Computed properties of LiSePS (Pm)

This crystal was built from LiSeAsS (Pm; itself a constructed crystal) by replacing As by P.

We optimised the atoms and lattice with plane-wave PBEsol in GPAW, keeping the symmetry. For comparison we relaxed it with the machine-learned potential PET-MAD-S 1.6, r2SCAN (VASP) and LDA (VASP).

Computing times, on virtual CPUs of a shared AMD EPYC server
Method | k-points | One run
PBEsol (GPAW) | 7×7×5 | 27 s on 2 CPUs
LDA (VASP) | 7×7×5 | not given
r2SCAN (VASP) | 7×7×5 | not given
OFR2 (VASP) | 7×7×5 | not given
RPA@r2SCAN (VASP) | n/a | not given
PET-MAD-S 1.6 | n/a | under 1 s on 1 CPU
One run is the wall time to compute the 4-atom cell from scratch, at fixed geometry with those k-points, plus any analysis of its bands, orbitals and charges, which differs between methods. The RPA's time for a cell covers about twenty starts of its program, on the primitive cell and several k-meshes, which count as one run.

The formation energy's elemental references include orthorhombic P and the S8 molecule. Optical values are for the mean permittivity over polarisations, from direct transitions, broadened by 0.1 eV or more, and lack excitons, local fields and phonons. They have a k-mesh of their own (14×14×10), which can leave them a few per cent off. In tests on known crystals, the index and extinction at 193 nm were typically 0.1 off, and at times 0.6.

The crystal is monoclinic (Pm). Its primitive cell in POSCAR format:
LiSePS
1.0
3.748 0 0.0372
0 3.5929 0
-0.4317 0 5.4811
Li S P Se
1 1 1 1
Direct
0.978 0 0.0008
0.4733 0.5 0.0401
0.5357 0.5 0.4174
0.9553 0 0.5095

Li has 4 S at 2.58 to 2.63 and 2 Se at 2.70 to 2.80 Å; P has 1 S at 2.07 and 4 Se at 2.42 to 2.89 Å.

Property | PBEsol | PET-MAD-S 1.6 | r2SCAN | LDA
Formation energy (eV/atom) | −0.618 | −0.663 | −0.674 | −0.668
Volume per atom (Å³) | 18.47 | 19.62 | 19.40 | 17.81
Reflectance at 589 nm (%) | 47.1 | n/a | n/a | 47.7
Refractive index at 589 nm | 2.27 | n/a | n/a | 2.26
Extinction coefficient at 193 nm | 2.00 | n/a | n/a | 2.10
Bulk modulus (GPa) | 37 | 31 | n/a | 42
Shear modulus (GPa) | 25 | 22 | n/a | 28
Debye temperature from elasticity (K) | 341 | 322 | n/a | 358

It has no band gap in PBEsol.

At 0 K, PBEsol finds no imaginary vibration at the zone centre. The RPA's numerical error is about 5 meV per atom in a crystal with a clear gap and 15 in one without, or at times three times that, so it doesn't resolve smaller differences. In RPA@r2SCAN (VASP), at the PBEsol geometry and so with some strain energy, this crystal's formation energy from the elements is −0.681 eV/atom.